Relaxed surfaces of SrZn11 (I41/amd)

Miller indices refer to the conventional cell with roughly a = 10.7 Å, c = 6.9 Å. A slab's termination, or an adsorbate's site, needn't be the most stable one. Unless it was free, the lattice is the bulk crystal's, which may come from another functional.

A (321) slab (8 Sr and 88 Zn atoms), relaxed in r2SCAN+rVV10 with the first 38 atoms held:
96
Lattice="8.184 0 0 1.187 17.1138 0 0 0 25.9582" pbc="T T F"
Zn 8.427 13.251 11.118
Zn 1.326 10.559 11.204
Sr 5.438 3.82 11.389
Zn 3.952 10.877 11.358
Zn 0.35 2.763 11.572
Zn 7.997 15.784 11.628
Zn 0.7 0.235 11.725
Zn 4.792 0.235 11.725
Zn 5.385 8.792 11.725
Zn 2.773 1.8 11.821
Zn 2.237 14.822 11.878
Zn 6.818 6.708 12.092
Sr 5.332 13.764 12.06
Zn 1.26 7.025 12.245
Zn 2.343 4.334 12.332
Zn 7.842 9.079 12.524
Zn 4.039 6.594 12.731
Zn 2.351 12.371 12.795
Zn 6.865 1.283 12.892
Zn 8.078 11.566 13.066
Zn 8.103 4.736 13.241
Zn 5.621 10.761 13.338
Zn 3.933 16.538 13.402
Zn 8.314 14.053 13.609
Zn 4.442 1.685 13.801
Zn 6.712 16.107 13.888
Zn 1.154 16.425 14.041
Sr 2.639 9.368 14.073
Zn 4.011 4.218 14.312
Zn 5.735 8.31 14.255
Zn 1.993 5.783 14.408
Zn 6.085 5.783 14.408
Zn 2.586 14.34 14.408
Zn 8.158 7.348 14.505
Zn 6.435 3.256 14.561
Sr 1.346 2.198 14.743
Zn 4.019 12.255 14.775
Zn 6.645 12.573 14.928
Zn 5.623 0.498 7.926
Zn 4.315 16.707 8.131
Zn 6.675 10.959 8.165
Zn 5.717 2.981 8.265
Zn 1.436 5.507 8.292
Zn 3.046 7.58 8.427
Zn 4.148 5.047 8.484
Sr 1.25 15.344 8.555
Zn 6.77 5.267 8.677
Zn 8.16 3.184 8.933
Zn 2.585 10.199 8.931
Zn 4.374 14.337 8.896
Zn 8.808 11.779 8.95
Zn 4.575 11.882 9.03
Zn 4.968 9.338 9.068
Zn 6.754 13.308 9.095
Sr 8.13 8.257 9.259
Zn 1.419 1.162 9.353
Zn 4.023 1.576 9.537
Zn 6.397 15.794 9.613
Zn 2.418 3.522 9.716
Zn 5.223 6.921 9.928
Zn 6.914 1.04 10.074
Zn 2.618 12.845 10.174
Zn 2.82 5.98 10.51
Zn 3.922 16.309 10.64
Zn 8.438 5.205 10.67
Zn 2.942 8.493 10.934
Zn 6.737 11.008 10.876
Zn 7.718 9.885 15.087
Zn 5.03 14.643 15.2
Zn 1.233 12.113 15.258
Zn 6.522 0.822 15.45
Zn 4.055 6.827 15.449
Zn 3.952 0.055 15.623
Zn 5.329 10.291 15.961
Zn 8.117 4.983 16.164
Zn 2.717 16.21 16.218
Zn 4.262 2.574 16.483
Zn 2.665 4.629 16.639
Zn 1.615 7.194 16.576
Zn 5.386 4.874 16.792
Sr 8.006 14.863 16.882
Zn 1.195 9.743 17.078
Zn 3.351 11.249 17.068
Zn 2.979 13.784 17.069
Zn 6.772 2.834 17.186
Zn 7.319 11.332 17.22
Zn 5.364 12.923 17.202
Zn 3.564 8.794 17.28
Zn 8.132 0.725 17.505
Sr 6.717 7.797 17.553
Zn 2.63 0.914 17.681
Zn 1.074 3.013 17.693
Zn 4.894 15.555 17.692
Zn 5.342 0.556 17.828
Zn 3.763 6.466 17.988
Zn 1.274 12.132 17.987

A (201) slab (10 Sr and 110 Zn atoms), relaxed in r2SCAN+rVV10 with the first 46 atoms held:
120
Lattice="10.538 0 0 0 17.1549 0 0 0 25.6702" pbc="T T F"
Zn 6.608 1.532 10.942
Zn 9.199 1.532 10.942
Zn 2.634 0.283 11.338
Zn 2.634 8.861 11.338
Zn 6.608 16.189 11.734
Zn 9.199 16.189 11.734
Zn 7.903 3.904 11.858
Sr 2.634 12.482 11.858
Zn 5.724 5.734 12.076
Zn 10.083 5.734 12.076
Zn 0.455 10.049 12.11
Zn 4.814 10.049 12.11
Zn 1.339 15.458 12.303
Zn 3.93 15.458 12.303
Zn 0 3.237 12.377
Zn 5.269 3.237 12.377
Zn 6.608 8.171 12.452
Zn 9.199 8.171 12.452
Zn 5.724 13.579 12.645
Zn 10.083 13.579 12.645
Zn 0.455 0.74 12.679
Zn 4.814 0.74 12.679
Zn 2.634 2.569 12.897
Sr 7.903 11.147 12.897
Zn 1.339 7.439 13.021
Zn 3.93 7.439 13.021
Zn 7.903 6.19 13.417
Zn 7.903 14.768 13.417
Zn 1.339 4.941 13.812
Zn 3.93 4.941 13.812
Sr 7.903 1.234 13.937
Zn 2.634 9.811 13.937
Zn 0.455 11.641 14.154
Zn 4.814 11.641 14.154
Zn 5.724 15.956 14.188
Zn 10.083 15.956 14.188
Zn 6.608 4.21 14.382
Zn 9.199 4.21 14.382
Zn 0 9.144 14.456
Zn 5.269 9.144 14.456
Zn 1.339 14.078 14.53
Zn 3.93 14.078 14.53
Zn 0.455 2.332 14.724
Zn 4.814 2.332 14.724
Zn 5.724 6.647 14.758
Zn 10.083 6.647 14.758
Sr 2.634 0.757 7.615
Zn 7.903 9.431 7.833
Zn 5.768 11.039 7.971
Zn 10.039 11.039 7.971
Zn 0.493 15.266 8.023
Zn 4.776 15.266 8.023
Zn 5.436 8.52 8.135
Zn 10.371 8.52 8.135
Zn 1.383 3.752 8.177
Zn 3.886 3.752 8.177
Zn 6.561 13.487 8.225
Zn 9.246 13.487 8.225
Zn 5.628 1.946 8.522
Zn 10.179 1.946 8.522
Zn 0.67 6.184 8.469
Zn 4.599 6.184 8.469
Sr 7.903 16.561 8.56
Zn 1.351 12.8 8.736
Zn 3.918 12.8 8.736
Zn 2.634 8.017 8.771
Zn 7.903 2.998 9.223
Zn 7.903 11.642 9.395
Sr 7.903 6.552 9.513
Zn 1.363 10.248 9.49
Zn 3.906 10.248 9.49
Zn 2.634 15.134 9.672
Zn 5.725 4.209 9.948
Zn 10.082 4.209 9.948
Zn 0.465 16.986 9.918
Zn 4.804 16.986 9.918
Zn 6.627 9.56 10.283
Zn 9.18 9.56 10.283
Zn 1.36 2.269 10.446
Zn 3.909 2.269 10.446
Zn 0.022 14.449 10.363
Zn 5.247 14.449 10.363
Zn 0.414 7.711 10.571
Zn 4.855 7.711 10.571
Zn 5.661 11.972 10.604
Zn 10.146 11.972 10.604
Zn 7.903 13.89 10.802
Sr 2.634 5.257 10.853
Zn 7.903 8.425 14.844
Sr 2.634 17.077 14.909
Zn 6.635 13.36 15.209
Zn 9.172 13.36 15.209
Zn 2.634 12.068 15.478
Zn 2.634 3.608 15.584
Zn 7.903 15.671 15.973
Zn 6.592 10.874 16.089
Zn 9.215 10.874 16.089
Sr 2.634 7.086 16.151
Zn 5.666 0.356 16.316
Zn 10.141 0.356 16.316
Zn 0.368 4.602 16.289
Zn 4.901 4.602 16.289
Zn 1.31 10.139 16.508
Zn 3.959 10.139 16.508
Zn 0.01 15.051 16.628
Zn 5.259 15.051 16.628
Zn 6.572 2.807 16.732
Zn 9.235 2.807 16.732
Zn 5.69 8.271 16.815
Zn 10.117 8.271 16.815
Zn 0.519 12.611 16.791
Zn 4.75 12.611 16.791
Zn 2.634 14.384 17.02
Zn 7.903 0.761 17.164
Zn 1.302 2.125 17.168
Zn 3.967 2.125 17.168
Sr 7.903 5.794 17.161
Zn 7.903 9.102 17.438
Zn 1.422 16.718 17.82
Zn 3.847 16.718 17.82
